Relaxed structures: amorphous Hf61La39 oxynitride with 39% N

A learned potential made each cell by melting and quenching, and DFT then relaxed it at 0 K.

A cell of the glass, with its volume free (Hf24La15N23O36), relaxed in r2SCAN+rVV10:
98
Lattice="11.4072 0 0 0 11.4072 0 0 0 11.4072" pbc="T T T"
O 7.495 0.288 0.025
La 1.448 0.382 0.026
O 7.362 3.53 0.111
N 5.643 9.641 0.467
N 10.427 0.278 0.629
Hf 5.51 0.206 1.082
N 3.054 3.645 1.098
La 5.6 4.406 1.18
O 3.602 7.724 1.245
O 3.465 0.27 1.402
O 7.83 7.701 1.402
Hf 5.601 7.766 1.374
O 10.289 3.407 1.539
Hf 0.853 3.971 1.634
La 8.559 9.933 1.619
N 0.643 6.083 1.854
Hf 10.024 6.662 1.931
La 1.532 8.419 2.049
N 1.09 1.752 2.248
O 5.408 2.149 2.167
Hf 10.446 1.435 2.299
O 10.506 8.544 2.318
Hf 3.21 2.088 2.498
O 5.689 6.261 2.791
N 6.64 11.164 2.982
O 8.894 5.686 3.328
N 8.749 2.336 3.635
O 10.552 11.356 3.728
Hf 6.827 1.74 3.754
O 0.188 4.071 3.757
O 8.233 8.776 3.919
N 2.781 3.396 4.036
N 2.481 9.557 3.998
Hf 9.718 4.079 4.167
La 2.018 5.579 4.209
O 3.848 0.954 4.396
La 6.952 6.826 4.599
Hf 4.164 10.37 4.692
O 5.805 3.21 4.846
La 10.359 9.172 4.762
Hf 7.233 10.263 4.816
La 1.046 0.791 4.971
N 0.482 7.383 5.051
N 5.779 9.017 5.317
O 7.002 0.787 5.522
Hf 3.726 2.729 5.6
O 3.287 7.026 5.769
Hf 2.072 8.638 5.798
O 9.739 4.879 5.994
O 10.939 1.913 6.336
O 0.622 10.169 6.347
O 8.686 10.193 6.319
O 1.293 4.994 6.539
N 3.518 10.023 6.55
O 2.311 1.828 6.718
Hf 6.123 3.813 6.708
Hf 11.289 6.507 6.803
N 4.127 4.356 6.864
N 6.71 5.807 6.858
La 8.87 1.183 6.99
N 9.475 7.466 7.196
Hf 5.178 8.661 7.444
Hf 3.005 5.893 7.463
Hf 8.599 5.513 7.615
O 5.419 2.117 7.663
O 7.903 3.429 7.71
La 0.574 3.166 7.923
N 1.198 7.706 7.928
Hf 8.762 9.141 8.1
La 3.762 0.518 8.33
Hf 0.731 9.712 8.318
N 4.273 7.149 8.535
O 10.61 5.134 8.575
N 6.938 8.319 8.693
N 10.364 10.414 8.787
O 7.667 11.399 8.792
N 4.829 9.936 8.947
O 2.216 5.174 9.245
Hf 5.776 5.967 9.237
O 9.618 1.904 9.414
O 2.064 10.637 9.439
O 7.849 5.632 9.513
O 2.21 2.04 9.721
La 6.7 2.205 9.716
Hf 6.555 10.122 10.015
O 4.881 4.249 10.06
Hf 9.359 0.047 10.265
La 0.487 6.53 10.329
La 3.51 8.62 10.38
O 5.086 0.85 10.549
Hf 2.859 3.732 10.471
N 8.59 9.321 10.523
La 9.511 3.951 10.767
Hf 8.047 7.347 10.793
O 0.728 4.043 11.014
N 5.916 6.702 11.127
O 1.253 8.684 11.157
N 9.768 6.345 11.357

A cell of the glass, with its volume free (Hf24La15N23O36), relaxed in r2SCAN+rVV10:
98
Lattice="11.2809 0 0 0 11.2809 0 0 0 11.2809" pbc="T T T"
O 6.103 2.601 0.017
O 10.342 4.915 0.103
N 7.856 9.572 0.45
O 3.884 5.129 0.569
N 11.088 10.45 0.588
La 1.261 4.734 0.728
Hf 4.283 3.025 0.751
La 7.76 3.983 0.829
N 5.083 9.42 0.781
O 10.388 7.753 0.953
O 7.932 6.338 1.256
Hf 0.986 8.539 1.317
La 6.507 0.384 1.411
O 8.557 1.538 1.4
O 4.191 1.133 1.474
Hf 6.729 7.925 1.453
Hf 9.525 9.621 1.626
O 2.243 7.008 1.814
O 2.226 10.115 1.867
O 0.023 1.837 2.283
O 2.945 3.286 2.411
N 5.632 3.962 2.447
O 5.156 7.114 2.475
Hf 4.117 5.363 2.681
Hf 0.658 11.153 2.786
La 9.534 6.161 2.867
O 0.283 5.102 2.983
O 8.586 3.816 3.096
O 8.165 8.402 3.062
N 0.044 8.948 3.151
N 9.768 11 3.233
Hf 9.375 1.78 3.282
Hf 3.853 1.467 3.526
La 3.902 9.255 3.486
N 5.266 11.177 3.587
N 2.067 0.651 4.147
Hf 6.656 3.591 4.09
O 7.503 1.627 4.164
O 2.893 5.256 4.215
La 1.159 3.242 4.397
La 1.331 6.91 4.424
Hf 9.733 9.307 4.586
O 7.139 5.396 4.793
N 4.943 2.5 4.972
O 10.2 2.272 5.067
Hf 6.407 0.248 5.228
O 4.473 7.577 5.188
O 2.239 9.12 5.185
N 10.143 7.357 5.383
La 6.65 7.751 5.399
O 7.931 10.133 5.585
O 0.13 4.395 6.148
N 10.639 10.013 6.229
O 5.181 10.074 6.248
Hf 1.274 10.704 6.191
La 9.012 5.372 6.34
N 0.98 1.323 6.882
O 1.486 6.804 6.876
Hf 4.551 2.694 7.005
O 6.273 1.218 7.075
Hf 10.423 2.166 7.13
La 3.457 8.117 7.193
Hf 11.081 7.986 7.266
N 7.314 6.836 7.398
N 2.781 3.775 7.624
Hf 8.957 10.315 7.614
O 8.886 3.539 7.729
Hf 1.027 5.03 7.846
N 1.456 9.447 7.86
N 3.712 1.067 7.963
Hf 5.158 10.967 8.048
N 9.392 0.808 8.283
N 5.526 3.939 8.384
N 10.465 6.103 8.377
O 7.116 9.996 8.424
Hf 1.92 1.951 8.589
N 0.17 3.219 8.857
Hf 6.352 5.948 8.86
O 4.323 6.431 8.876
N 10.077 9.024 8.858
La 7.218 2.175 9.081
O 4.397 9.397 9.171
Hf 3.641 4.463 9.326
Hf 9.841 4.334 9.451
Hf 0.528 9.9 9.621
O 1.919 5.552 9.771
O 1.26 0.483 9.901
O 7.913 5.122 9.869
O 5.746 0.217 10.102
La 9.088 7.276 10.279
Hf 6.371 9.435 10.258
O 8.951 2.754 10.429
N 2.984 2.824 10.482
N 6.384 7.386 10.536
O 1.828 8.789 10.697
La 3.856 7.43 10.981
La 3.424 11.006 11.037
La 10.591 1.43 11.181

A cell of the glass, with its volume free (Hf25La16N24O38), relaxed in r2SCAN+rVV10:
103
Lattice="11.6463 0 0 0 11.6463 0 0 0 11.6463" pbc="T T T"
Hf 6.369 3.761 0.054
Hf 8.68 6.038 0.208
La 3.06 3.355 0.311
O 9.334 1.759 0.841
N 5.41 1.888 0.937
N 8.033 7.894 0.937
N 2.091 8.011 0.883
O 5.986 10.584 0.914
O 2.355 1.275 1.009
Hf 3.506 6.495 1.042
Hf 4.248 0.003 1.073
O 9.178 10.459 1.118
Hf 10.511 0.334 1.49
N 7.706 4.654 1.517
N 4.773 4.675 1.585
O 10.436 6.46 1.632
O 1.899 5.318 1.842
O 4.904 7.356 2.248
La 9.859 3.752 2.315
Hf 6.293 5.64 2.647
Hf 2.071 9.213 2.552
N 11.593 1.725 2.675
N 3.099 10.963 2.69
Hf 5.287 2.614 2.914
La 7.935 9.545 2.878
Hf 1.946 1.012 3.092
O 0.271 9.322 3.313
N 3.336 2.417 3.444
La 11.434 6.942 3.572
O 9.766 11.371 3.554
La 2.719 4.621 3.88
O 5.855 9.728 3.873
N 6.139 4.168 3.993
O 2.714 7.979 3.951
O 6.436 1.426 4.08
Hf 4.828 8.081 4.282
O 9.755 5.664 4.424
O 9.397 8.379 4.433
Hf 10.658 1.212 4.489
N 6.576 6.922 4.5
N 9.436 2.827 4.664
O 1.024 0.596 4.947
O 0.845 5.228 5.079
Hf 7.406 2.85 5.243
O 4.018 6.111 5.229
Hf 8.437 6.824 5.345
La 10.922 9.793 5.536
La 5.646 11.342 5.7
Hf 5.721 5.253 5.926
O 4.582 8.854 6.144
O 7.801 4.89 6.155
O 10.329 0.299 6.33
O 5.392 3.358 6.296
La 10.368 4.361 6.467
La 2.08 6.723 6.582
O 0.115 7.891 6.601
N 7.424 1.716 6.915
N 7.486 10.366 6.99
N 4.064 0.458 7.242
La 1.864 1.145 7.158
N 8.909 7.211 7.349
Hf 8.676 0.325 7.455
O 0.278 3.043 7.673
N 5.696 5.878 7.937
Hf 5.01 8.074 7.901
O 10.178 9.63 7.949
O 2.934 4.519 7.974
Hf 8.196 9.068 8.32
La 5.657 2.61 8.408
O 9.07 4.362 8.529
N 3.224 7.382 8.474
Hf 10.766 7.557 8.52
O 0.215 5.801 8.626
Hf 7.796 5.918 8.69
N 1.263 11.257 8.922
Hf 1.332 4.138 9.054
O 6.747 7.894 9.052
O 9.573 0.614 9.243
O 4.685 9.543 9.222
Hf 4.235 11.525 9.186
Hf 3.998 5.642 9.413
Hf 11.08 10.732 9.531
O 6.017 0.529 9.55
O 3.158 1.715 9.596
La 9.915 2.833 10.114
N 9.385 7.032 10.092
N 11.47 8.705 10.178
La 2.383 8.914 10.248
N 8.301 9.898 10.224
O 4.869 3.978 10.339
O 0.839 2.715 10.484
O 7.499 2.666 10.491
N 2.313 5.24 10.635
O 7.14 5.469 10.619
Hf 1.653 0.74 10.755
O 4.438 7.001 10.984
N 3.29 10.98 11.079
La 7.518 0.401 11.327
La 6.122 8.619 11.271
Hf 9.502 8.894 11.402
N 11.525 11.499 11.429
La 0.327 6.299 11.528
O 10.219 4.56 11.621

A cell of the glass, with its volume free (Hf24La16N24O36), relaxed in r2SCAN+rVV10:
100
Lattice="11.4155 0 0 0 11.4155 0 0 0 11.4155" pbc="T T T"
O 5.999 9.472 0.3
O 7.522 6.129 0.536
N 8.482 11.055 0.495
O 9.98 3.045 0.609
O 4.711 4.413 0.616
O 8.972 8.442 0.705
Hf 0.489 2.73 1.126
Hf 10.277 10.135 1.159
La 2.279 11.278 1.161
N 1.546 4.544 1.323
Hf 0.664 6.46 1.327
N 0.606 8.779 1.305
O 3.345 6.886 1.353
La 6.455 0.083 1.479
N 11.354 0.58 1.606
O 4.251 1.109 1.554
O 10.177 6.037 1.559
Hf 3.378 4.933 1.957
La 8.11 7.191 2.584
La 9.003 3.177 2.869
N 5.675 8.171 3.023
O 2.592 9.639 2.994
N 6.791 2.157 3.055
Hf 3.646 7.904 3.093
O 0.044 2.689 3.233
N 10.206 10.126 3.174
O 1.569 7.053 3.322
O 3.591 3.505 3.435
Hf 0.417 8.748 3.409
Hf 4.273 1.615 3.464
Hf 11.264 0.5 3.64
O 8.031 5.112 3.686
N 2.303 1.021 3.782
O 3.913 5.987 3.9
O 7.318 10.512 3.988
O 10.162 7.662 4.14
O 9.405 1.156 4.433
La 5.836 4.516 4.376
Hf 1.652 3.032 4.574
Hf 6.944 0.99 4.735
O 0.918 4.898 4.708
Hf 5.79 9.308 4.67
N 4.919 11.391 4.663
Hf 2.782 10.66 4.874
N 0.733 10.135 4.966
O 3.817 8.773 5.129
La 9.122 9.597 5.255
Hf 2.587 5.953 5.499
N 5.596 2.439 5.555
La 10.438 5.836 5.655
O 7.064 8.391 5.89
N 0.78 2.096 6.095
O 1.06 7.052 6.243
N 2.96 4.02 6.255
O 7.63 1.147 6.676
N 8.993 4.02 6.698
O 6.215 5.007 6.659
Hf 0.454 8.891 6.688
La 10.009 1.438 6.75
O 2.953 11.013 6.874
Hf 4.4 1.308 7.04
Hf 7.069 3.165 7.1
N 9.983 8.136 7.07
N 3.645 6.607 7.238
O 10.783 10.756 7.359
Hf 1.528 3.211 7.659
O 0.153 4.77 7.788
Hf 4.431 4.854 7.846
La 7.419 6.966 7.948
O 5.35 11.285 8.02
La 3.995 9.017 8.218
O 2.875 1.807 8.347
N 5.468 2.661 8.35
N 1.217 8.932 8.508
Hf 9.778 3.957 8.55
O 11.24 2.281 8.737
La 1.553 6.381 8.783
Hf 9.96 9.521 8.785
La 1.382 0.106 8.857
Hf 6.847 0.876 9.003
N 8.28 2.501 8.999
O 2.846 4.355 9.08
N 8.317 10.769 9.117
O 6.096 8.369 9.238
O 5.709 5.52 9.375
N 8.792 5.344 9.59
O 8.808 8.053 9.659
O 3.111 7.742 10.095
N 11.063 10.264 10.408
O 2.639 10.363 10.472
La 9.783 1.117 10.579
La 3.78 2.59 10.581
La 7.011 4.08 10.668
Hf 1.231 8.829 10.674
Hf 7.696 9.478 10.735
O 6.206 1.389 10.815
N 0.191 6.873 10.759
Hf 9.47 6.628 11.029
La 5.122 7.189 11.147
N 1.689 1.806 11.183

A cell of the glass, with its volume free (Hf25La16N24O38), relaxed in r2SCAN+rVV10:
103
Lattice="11.5529 0 0 0 11.5529 0 0 0 11.5529" pbc="T T T"
Hf 6.106 9.471 0.028
N 6.003 0.037 0.177
Hf 8.729 7.652 0.232
La 3.803 6.227 0.423
La 8.101 4.309 0.686
O 3.359 1.921 0.813
La 0.529 3.612 0.857
O 10.569 6.826 1.002
N 7.923 9.48 1.237
N 5.339 4.334 1.294
N 5.097 8.392 1.405
O 8.3 1.121 1.538
Hf 9.429 10.869 1.526
Hf 0.471 7.999 1.632
N 11.283 9.917 1.624
O 3.78 10.955 1.832
O 8.166 6.459 1.886
N 2.399 7.46 2.129
O 0.319 1.891 2.407
O 10.009 4.307 2.378
O 2.43 4.333 2.537
Hf 3.518 9.099 2.641
La 6.344 0.028 2.674
La 2.468 1.165 2.934
O 4.931 1.844 3.06
Hf 4.496 3.992 3.119
La 6.613 7.695 3.152
Hf 9.87 6.114 3.335
La 9.828 2.227 3.467
O 9.625 11.33 3.526
Hf 2.076 6.028 3.581
N 0.093 7.107 3.595
O 2.201 10.318 3.842
N 4.192 5.946 3.92
La 11.411 10.043 4.234
O 8.719 7.492 4.337
O 7.069 9.878 4.281
O 7.197 1.325 4.399
N 4.339 8.816 4.452
O 5.956 3.88 4.633
N 3.34 2.526 4.919
Hf 5.282 1.758 5.158
N 9.693 5.187 5.29
O 0.871 0.478 5.396
O 0.585 3.505 5.641
O 2.104 6.497 5.586
Hf 4.024 7.046 5.663
O 9.638 2.046 5.773
O 6.27 7.263 5.819
Hf 5.88 9.482 5.802
Hf 3.038 10.212 5.815
N 4.941 11.365 5.783
La 8.346 0.194 5.945
Hf 8.229 6.517 6.055
Hf 1.867 2.125 6.16
O 1.191 9.362 6.271
Hf 5.739 4.359 6.531
La 0.021 7.078 6.537
O 10.148 10.363 6.504
Hf 10.435 3.754 6.6
N 5.853 2.421 7.136
N 4.116 8.812 7.079
O 4.395 5.694 7.235
Hf 0.374 11.044 7.273
N 7.34 5.05 7.507
O 6.907 9.738 7.527
N 9.12 7.332 7.641
N 2.49 11.496 7.621
O 2.371 2.915 7.937
N 11.083 5.234 8.063
O 0.013 1.244 8.194
La 5.238 0.064 8.305
O 1.425 7.208 8.449
N 9.328 3.216 8.5
La 5.875 7.386 8.542
Hf 7.391 2.653 8.604
La 2.541 5.105 8.733
Hf 9.082 5.385 8.704
La 8.993 9.613 8.744
N 7.832 0.675 8.942
O 0.047 9.943 8.947
La 2.625 9.035 9.107
Hf 2.118 1.357 9.206
Hf 10.42 1.931 9.829
O 4.069 7.19 9.827
N 4.04 1.404 9.87
La 11.475 6.715 10.169
O 4.547 10.02 10.221
O 4.122 4.438 10.261
O 7.238 8.397 10.304
O 0.765 2.369 10.413
N 6.88 2.774 10.624
N 8.709 5.948 10.596
O 10.062 8.722 10.693
O 1.88 11.234 10.684
N 9.915 0.066 11.019
Hf 0.045 10.273 11.001
Hf 7.688 0.929 11.083
O 1.573 5.436 11.092
O 1.17 8.504 11.248
Hf 4.848 2.992 11.287
Hf 3.824 0.079 11.447
O 9.935 3.072 11.382

A cell of the glass, with its volume free (Hf24La15N23O36), relaxed in r2SCAN+rVV10:
98
Lattice="11.2794 0 0 0 11.2794 0 0 0 11.2794" pbc="T T T"
Hf 1.307 0.718 0.219
La 7.292 1.668 0.191
N 7.07 4.041 0.604
N 4.029 4.34 0.748
N 10.006 6.93 0.779
O 9.55 2.543 0.874
Hf 3.957 6.409 0.945
O 4.172 8.489 0.992
La 9.829 9.512 1.007
N 2.406 2.062 1.191
O 0.808 4.562 1.239
N 1.804 10.129 1.16
La 9.268 4.741 1.373
La 4.154 10.8 1.497
O 11.174 0.309 1.644
N 5.812 6.485 2.03
N 7.527 8.907 2.077
Hf 5.893 4.425 2.177
Hf 2.659 3.773 2.293
O 6.11 0.758 2.36
La 0.665 7.077 2.378
Hf 10.128 1.699 2.557
N 2.789 5.981 2.847
O 8.814 0.42 3.121
Hf 1.217 10.613 3.148
O 4.488 3.298 3.21
Hf 7.541 7.116 3.204
O 10.898 9.076 3.184
Hf 7.176 10.528 3.29
O 2.925 0.336 3.501
O 10.116 3.443 3.582
N 7.316 4.722 3.684
N 9.527 6.496 3.81
La 4.357 7.847 3.817
O 2.291 9.039 3.902
O 5.353 9.994 3.989
O 0.106 1.015 4.156
O 1.899 3.574 4.287
La 4.799 1.329 4.424
O 6.468 7.19 4.848
O 8.41 9.236 4.848
Hf 9.277 4.764 4.894
Hf 2.259 5.462 4.976
Hf 10.2 8.104 5.037
N 0.958 7.048 5.172
O 7.016 0.433 5.301
Hf 0.352 2.727 5.404
Hf 6.154 5 5.397
O 4.226 5.791 5.359
La 9.58 0.042 5.545
N 0.054 9.663 5.83
O 5.504 3.121 5.909
Hf 1.896 8.797 5.922
N 11.045 4.61 6.048
O 3.952 8.595 6.181
O 9.651 2.241 6.33
La 6.243 9.533 6.315
N 7.891 4.882 6.474
N 1.236 2.137 7.074
O 2.335 5.32 7.074
La 7.165 2.047 7.292
N 9.909 7.429 7.265
Hf 0.368 6.056 7.365
O 3.948 0.922 7.625
La 3.715 3.443 7.552
O 6.459 7.673 7.648
Hf 8.006 6.475 7.723
O 1.537 7.76 7.764
O 9.742 10.695 7.868
La 4.191 7.027 7.982
Hf 11.063 9.192 8.015
O 1.623 10.205 7.98
O 5.461 5.037 8.05
N 6.72 11.053 8.165
Hf 2.012 0.791 8.385
La 10.542 2.814 8.56
O 8.544 1.68 9.165
O 4.416 9.221 9.161
Hf 4.932 11.145 9.238
N 11.153 5.392 9.335
Hf 8.389 10.773 9.295
N 2.38 3.459 9.608
N 8.047 5.797 9.635
O 0.422 1.118 9.709
N 5.505 2.647 9.716
O 8.39 8.752 9.898
Hf 6.243 4.76 10.037
N 11.124 8.765 10.002
Hf 9.875 7.052 10.1
N 3.104 0.444 10.296
La 2.232 8.984 10.339
O 5.1 6.43 10.413
Hf 1.38 4.93 10.633
Hf 3.704 2.614 10.819
O 2.248 6.687 11.037
O 5.889 10.833 10.999
La 6.41 8.352 11.131
O 8.745 11.166 11.227
